Relaxed structures: R-3m Sb(01-15) on Pm-3m BaZrO3(100)

4 cells of Sb(01-15) on 7 of BaZrO3(100), with [3-411] along [012]; the film is strained by +1.6% and −4.1% in the plane and +0.9% along its normal. The learned potential PET-MAD placed the film on the substrate, for up to three pairs of terminations. DFT then relaxed up to 6 Å on each side of the interface, with the rest of the substrate held and the rest of the film rigid, and the same atoms of each slab alone.

The interface (Ba35O105Sb48Zr35), relaxed in r2SCAN+rVV10:
223
Lattice="4.1947 8.3894 0 -12.5841 4.1947 0 0 0 44.8" pbc="T T F"
O -2.106 2.092 6.526
O -10.495 6.287 6.526
O -6.301 6.287 6.526
O -2.106 6.287 6.526
O 2.089 6.287 6.526
O -6.301 10.481 6.526
O -2.106 10.481 6.526
Ba -12.577 4.197 6.676
Ba -8.383 4.197 6.676
Ba -4.188 4.197 6.676
Ba 0.007 4.197 6.676
Ba -8.383 8.392 6.676
Ba -4.188 8.392 6.676
Ba 0.007 8.392 6.676
Zr -6.291 2.097 8.567
O -4.196 2.091 8.593
Zr -2.097 2.097 8.567
O -0.001 2.091 8.593
O -10.489 4.192 8.593
O -6.294 4.192 8.593
O -2.099 4.192 8.593
O 2.095 4.192 8.593
Zr -10.486 6.291 8.567
O -8.391 6.285 8.593
Zr -6.291 6.291 8.567
O -4.196 6.285 8.593
Zr -2.097 6.291 8.567
O -0.001 6.285 8.593
Zr 2.098 6.291 8.567
O -6.294 8.387 8.593
O -2.099 8.387 8.593
O 2.095 8.387 8.593
O -8.391 10.48 8.593
Zr -6.291 10.486 8.567
O -4.196 10.48 8.593
Ba 0 -0.001 10.74
O -2.098 2.096 10.718
Ba -8.389 4.194 10.74
Ba -4.194 4.194 10.74
Ba 0 4.194 10.74
O -10.487 6.29 10.718
O -6.292 6.29 10.718
O -2.098 6.29 10.718
O 2.097 6.29 10.718
Ba -8.389 8.389 10.74
Ba -4.194 8.389 10.74
Ba 0 8.389 10.74
O -6.293 10.485 10.718
O -2.098 10.485 10.718
Zr -6.292 2.097 12.807
O -4.195 2.097 12.807
Zr -2.097 2.097 12.807
O 0 2.097 12.807
O -10.487 4.195 12.807
O -6.292 4.195 12.807
O -2.097 4.195 12.807
O 2.097 4.195 12.807
Zr -10.487 6.292 12.807
O -8.389 6.292 12.807
Zr -6.292 6.292 12.807
O -4.195 6.292 12.807
Zr -2.097 6.292 12.807
O 0 6.292 12.807
Zr 2.097 6.292 12.807
O -6.292 8.389 12.807
O -2.097 8.389 12.807
O 2.097 8.389 12.807
O -8.389 10.487 12.807
Zr -6.292 10.487 12.807
O -4.195 10.487 12.807
Ba 0 0 14.905
O -6.292 2.097 14.905
O -2.097 2.097 14.905
Ba -8.389 4.195 14.905
Ba -4.195 4.195 14.905
Ba 0 4.195 14.905
O -10.487 6.292 14.905
O -6.292 6.292 14.905
O -2.097 6.292 14.905
O 2.097 6.292 14.905
Ba -8.389 8.389 14.905
Ba -4.195 8.389 14.905
Ba 0 8.389 14.905
O -6.292 10.487 14.905
Zr -6.292 2.097 17.002
O -4.195 2.097 17.002
Zr -2.097 2.097 17.002
O 0 2.097 17.002
O -10.487 4.195 17.002
O -6.292 4.195 17.002
O -2.097 4.195 17.002
O 2.097 4.195 17.002
Zr -10.487 6.292 17.002
O -8.389 6.292 17.002
Zr -6.292 6.292 17.002
O -4.195 6.292 17.002
Zr -2.097 6.292 17.002
O 0 6.292 17.002
Zr 2.097 6.292 17.002
O -6.292 8.389 17.002
O -2.097 8.389 17.002
O 2.097 8.389 17.002
O -8.389 10.487 17.002
Zr -6.292 10.487 17.002
O -4.195 10.487 17.002
Ba 0 0 19.099
O -6.292 2.097 19.099
O -2.097 2.097 19.099
Ba -8.389 4.195 19.099
Ba -4.195 4.195 19.099
Ba 0 4.195 19.099
O -10.487 6.292 19.099
O -6.292 6.292 19.099
O -2.097 6.292 19.099
O 2.097 6.292 19.099
Ba -8.389 8.389 19.099
Ba -4.195 8.389 19.099
Ba 0 8.389 19.099
O -6.292 10.487 19.099
Zr -6.29 2.098 21.172
O -4.193 2.096 21.184
Zr -2.094 2.098 21.177
O 0.008 2.096 21.188
O -10.482 4.198 21.178
O -6.29 4.196 21.169
O -2.096 4.195 21.172
Zr -10.482 6.294 21.179
O -8.383 6.294 21.183
Zr -6.289 6.29 21.177
O -4.192 6.295 21.187
Zr -2.095 6.289 21.181
O 0.002 6.291 21.19
Zr 2.101 6.293 21.18
O -10.484 8.39 21.188
O -6.29 8.388 21.199
O -2.092 8.386 21.188
O 2.102 8.389 21.176
O -8.389 10.486 21.176
Zr -6.29 10.488 21.174
O -4.197 10.485 21.173
O -6.321 2.114 23.272
O -2.085 2.103 23.281
O -10.454 6.294 23.305
O -6.284 6.255 23.311
O -2.097 6.262 23.312
O 2.107 6.306 23.306
O -6.311 10.518 23.288
Ba -12.577 4.199 23.352
Ba -8.378 4.196 23.357
Ba -4.176 4.191 23.362
Ba 0.01 4.198 23.371
Ba -8.387 8.396 23.373
Ba -4.189 8.386 23.362
Ba 0.005 8.381 23.351
O -4.203 2.093 25.195
O -6.259 8.39 25.232
O -2.081 8.38 25.245
Zr -2.074 2.081 25.278
O 0.003 2.095 25.262
O -10.48 4.207 25.29
O -6.279 4.187 25.321
O -2.089 4.186 25.31
Zr -10.467 6.285 25.297
Zr -6.276 6.282 25.292
Zr -2.092 6.291 25.309
O 0.011 6.281 25.344
Zr 2.097 6.315 25.307
O -10.477 8.4 25.277
O 2.106 8.393 25.287
O -8.376 10.474 25.334
Zr -6.282 10.508 25.274
O -4.197 10.5 25.253
Zr -2.074 10.476 25.258
O -8.378 6.306 25.357
O -4.186 6.289 25.365
Sb 0.976 3.652 28.108
Sb -7.51 8.845 28.076
Sb -3.247 2.677 28.201
Sb -3.3 9.946 28.182
Sb -5.823 3.91 28.701
Sb -1.561 4.953 28.654
Sb 2.59 5.963 28.716
Sb -5.84 11.195 28.727
Sb -0.25 0.342 29.904
Sb -8.671 5.58 29.912
Sb -4.432 6.639 29.926
Sb -0.21 7.688 29.92
Sb -11.212 6.738 30.731
Sb -7.001 7.771 30.704
Sb -2.778 1.507 30.755
Sb -2.76 8.828 30.751
Sb -1.401 4.249 31.534
Sb -5.601 3.173 31.551
Sb -9.792 9.433 31.598
Sb -5.599 10.459 31.589
Sb -8.154 4.299 32.413
Sb -3.945 5.369 32.431
Sb 0.26 6.421 32.439
Sb -8.136 11.644 32.416
Sb -10.823 5.867 33.841
Sb -6.629 6.916 33.841
Sb -2.434 7.964 33.841
Sb 1.761 9.013 33.841
Sb -4.982 1.805 34.647
Sb -0.788 2.853 34.647
Sb -9.177 8.097 34.647
Sb -4.982 9.146 34.647
Sb -7.813 3.472 35.675
Sb -3.619 4.521 35.675
Sb 0.576 5.57 35.675
Sb -7.813 10.813 35.675
Sb -10.364 4.656 36.408
Sb -6.169 5.705 36.408
Sb -1.975 6.753 36.408
Sb 2.22 7.802 36.408
Sb -0.616 2.194 37.56
Sb -9.005 7.437 37.56
Sb -4.81 8.486 37.56
Sb -0.616 9.535 37.56
Sb -3.148 3.394 38.263
Sb 1.046 4.442 38.263
Sb -7.343 9.686 38.263
Sb -3.148 10.735 38.263

The strained slab of R-3m Sb(01-15) alone (Sb48), relaxed in r2SCAN+rVV10:
48
Lattice="4.1947 8.3894 0 -12.5841 4.1947 0 0 0 24" pbc="T T F"
Sb -3.186 2.679 6.907
Sb 1.009 3.727 6.907
Sb -7.38 8.971 6.907
Sb -3.186 10.019 6.907
Sb -5.714 3.868 7.645
Sb -1.519 4.917 7.644
Sb 2.676 5.965 7.644
Sb -5.714 11.209 7.644
Sb -0.179 0.374 8.71
Sb -8.569 5.617 8.71
Sb -4.374 6.666 8.71
Sb -0.18 7.715 8.71
Sb -2.731 1.526 9.487
Sb -11.12 6.769 9.487
Sb -6.925 7.818 9.487
Sb -2.731 8.866 9.487
Sb -5.541 3.162 10.495
Sb -1.346 4.21 10.495
Sb -9.736 9.454 10.495
Sb -5.541 10.502 10.495
Sb -8.095 4.373 11.238
Sb -3.9 5.422 11.238
Sb 0.295 6.47 11.238
Sb -8.095 11.714 11.238
Sb -10.754 5.951 12.693
Sb -6.559 7 12.693
Sb -2.365 8.048 12.693
Sb 1.83 9.097 12.693
Sb -4.913 1.889 13.499
Sb -0.719 2.938 13.499
Sb -9.108 8.181 13.499
Sb -4.913 9.23 13.499
Sb -7.744 3.556 14.528
Sb -3.549 4.605 14.528
Sb 0.645 5.654 14.528
Sb -7.744 10.897 14.528
Sb -10.295 4.74 15.26
Sb -6.1 5.789 15.26
Sb -1.905 6.837 15.26
Sb 2.289 7.886 15.26
Sb -0.546 2.278 16.412
Sb -8.936 7.521 16.412
Sb -4.741 8.57 16.412
Sb -0.546 9.619 16.412
Sb -7.274 2.429 17.115
Sb -3.079 3.478 17.115
Sb 1.116 4.527 17.115
Sb -7.274 9.77 17.115

The interface (Ba35O105Sb48Zr35), relaxed in r2SCAN+rVV10:
223
Lattice="4.1947 8.3894 0 -12.5841 4.1947 0 0 0 44.8" pbc="T T F"
O -4.192 2.094 6.554
Zr -2.099 2.093 6.582
O 0.002 2.095 6.554
O -10.483 4.192 6.555
O -6.289 4.192 6.555
O -2.094 4.192 6.555
Zr -10.489 6.288 6.582
O -8.387 6.289 6.554
Zr -6.294 6.288 6.582
O -4.192 6.289 6.554
Zr -2.099 6.288 6.582
O 0.002 6.289 6.554
Zr 2.095 6.288 6.582
O -10.483 8.387 6.555
O -6.289 8.387 6.555
O -2.094 8.387 6.555
O 2.101 8.387 6.555
O -8.387 10.484 6.554
Zr -6.294 10.483 6.582
O -4.192 10.484 6.554
Zr -2.099 10.483 6.582
Ba -8.391 4.192 8.489
Ba -4.197 4.192 8.489
Ba -0.002 4.192 8.489
Ba -8.391 8.387 8.489
Ba -4.197 8.387 8.489
Ba -0.002 8.387 8.489
Ba 4.193 8.387 8.489
O -6.29 2.096 8.565
O -2.095 2.096 8.565
O -10.484 6.29 8.565
O -6.29 6.29 8.565
O -2.095 6.29 8.565
O 2.1 6.29 8.565
O -6.29 10.485 8.565
O -4.193 2.094 10.675
Zr -2.1 2.096 10.685
O 0.001 2.095 10.675
O -10.484 4.194 10.677
O -6.289 4.193 10.677
O -2.094 4.193 10.677
Zr -10.489 6.291 10.685
O -8.388 6.289 10.675
Zr -6.294 6.291 10.685
O -4.193 6.289 10.675
Zr -2.1 6.291 10.685
O 0.001 6.289 10.675
Zr 2.095 6.291 10.685
O -10.484 8.388 10.677
O -6.289 8.388 10.677
O -2.094 8.388 10.677
O 2.1 8.388 10.677
O -8.388 10.484 10.675
Zr -6.294 10.486 10.685
O -4.193 10.484 10.675
Zr -2.1 10.486 10.685
Ba 0 0 12.76
O -6.292 2.097 12.76
O -2.097 2.097 12.76
Ba -8.389 4.195 12.76
Ba -4.195 4.195 12.76
Ba 0 4.195 12.76
O -10.487 6.292 12.76
O -6.292 6.292 12.76
O -2.097 6.292 12.76
O 2.097 6.292 12.76
Ba -8.389 8.389 12.76
Ba -4.195 8.389 12.76
Ba 0 8.389 12.76
O -6.292 10.487 12.76
Zr -6.292 2.097 14.857
O -4.195 2.097 14.857
Zr -2.097 2.097 14.857
O 0 2.097 14.857
O -10.487 4.195 14.857
O -6.292 4.195 14.857
O -2.097 4.195 14.857
O 2.097 4.195 14.857
Zr -10.487 6.292 14.857
O -8.389 6.292 14.857
Zr -6.292 6.292 14.857
O -4.195 6.292 14.857
Zr -2.097 6.292 14.857
O 0 6.292 14.857
Zr 2.097 6.292 14.857
O -6.292 8.389 14.857
O -2.097 8.389 14.857
O 2.097 8.389 14.857
O -8.389 10.487 14.857
Zr -6.292 10.487 14.857
O -4.195 10.487 14.857
Ba 0 0 16.954
O -6.292 2.097 16.954
O -2.097 2.097 16.954
Ba -8.389 4.195 16.954
Ba -4.195 4.195 16.954
Ba 0 4.195 16.954
O -10.487 6.292 16.954
O -6.292 6.292 16.954
O -2.097 6.292 16.954
O 2.097 6.292 16.954
Ba -8.389 8.389 16.954
Ba -4.195 8.389 16.954
Ba 0 8.389 16.954
O -6.292 10.487 16.954
Zr -6.292 2.097 19.052
O -4.195 2.097 19.052
Zr -2.097 2.097 19.052
O 0 2.097 19.052
O -10.487 4.195 19.052
O -6.292 4.195 19.052
O -2.097 4.195 19.052
O 2.097 4.195 19.052
Zr -10.487 6.292 19.052
O -8.389 6.292 19.052
Zr -6.292 6.292 19.052
O -4.195 6.292 19.052
Zr -2.097 6.292 19.052
O 0 6.292 19.052
Zr 2.097 6.292 19.052
O -6.292 8.389 19.052
O -2.097 8.389 19.052
O 2.097 8.389 19.052
O -8.389 10.487 19.052
Zr -6.292 10.487 19.052
O -4.195 10.487 19.052
O -2.149 2.108 21.134
Ba -12.578 4.198 21.132
Ba -8.417 4.22 21.117
Ba -4.163 4.217 21.125
Ba 0.007 4.196 21.123
O -10.474 6.303 21.129
O -6.295 6.288 21.13
O -2.092 6.327 21.144
O 2.085 6.26 21.13
Ba -8.392 8.395 21.119
Ba -4.22 8.373 21.123
Ba 0.033 8.37 21.123
O -6.242 10.474 21.145
O -2.109 10.465 21.201
O 2.074 8.38 23.149
Zr -6.286 2.105 23.242
O -0.006 2.102 23.203
O -10.447 4.19 23.173
O -4.186 6.304 23.194
O -6.267 8.397 23.247
O -8.375 10.472 23.217
O -4.221 2.119 23.346
Zr -2.098 2.085 23.286
O -6.3 4.187 23.268
O -2.092 4.192 23.262
Zr -10.498 6.291 23.275
O -8.386 6.318 23.252
Zr -6.295 6.294 23.266
Zr -2.071 6.306 23.297
O 0.007 6.284 23.252
Zr 2.13 6.298 23.271
O -10.484 8.388 23.289
Zr -6.275 10.497 23.299
O -2.075 8.426 23.403
O -4.163 10.472 23.392
Ba 0.03 4.206 25.184
Ba -8.442 4.286 25.215
Ba -4.162 4.295 25.178
Ba -4.224 8.246 25.24
Ba -8.347 8.398 25.197
O -2.068 1.915 25.293
Ba -12.548 4.227 25.301
O -10.524 6.168 25.286
O -2.176 6.245 25.309
O -6.231 6.33 25.287
O 2.063 6.375 25.299
Ba 0.163 8.296 25.284
O -6.393 10.556 25.33
O -6.302 2.337 25.598
Sb -6.156 2.052 27.622
Sb -6.171 9.492 28.119
Sb -1.916 3.165 28.191
Sb -10.384 8.498 28.226
Sb -8.614 3.311 28.696
Sb -4.509 4.32 28.767
Sb -0.344 5.551 28.818
Sb -8.701 10.764 28.76
Sb -11.49 5.081 29.933
Sb -7.291 6.106 29.901
Sb -3.093 7.183 29.952
Sb 1.05 8.232 29.99
Sb -9.841 7.275 30.737
Sb -5.671 8.316 30.707
Sb -1.448 2.034 30.776
Sb -1.459 9.365 30.775
Sb -8.453 9.973 31.624
Sb -4.217 10.976 31.587
Sb -4.263 3.628 31.672
Sb -0.067 4.718 31.679
Sb -10.959 3.778 32.43
Sb -6.811 4.83 32.43
Sb -2.62 5.867 32.486
Sb 1.598 6.927 32.5
Sb -1.129 1.132 33.822
Sb -9.518 6.375 33.822
Sb -5.324 7.424 33.822
Sb -1.129 8.473 33.822
Sb -3.677 2.313 34.628
Sb 0.517 3.362 34.628
Sb -7.872 8.605 34.628
Sb -3.677 9.654 34.628
Sb -6.508 3.981 35.656
Sb -2.314 5.029 35.656
Sb 1.881 6.078 35.656
Sb -6.508 11.322 35.656
Sb -9.059 5.164 36.389
Sb -4.864 6.213 36.389
Sb -0.67 7.262 36.389
Sb 3.525 8.31 36.389
Sb -3.506 1.654 37.54
Sb 0.689 2.702 37.54
Sb -7.7 7.946 37.54
Sb -3.506 8.994 37.54
Sb -6.038 2.854 38.244
Sb -1.843 3.902 38.244
Sb 2.351 4.951 38.244
Sb -6.038 10.194 38.244
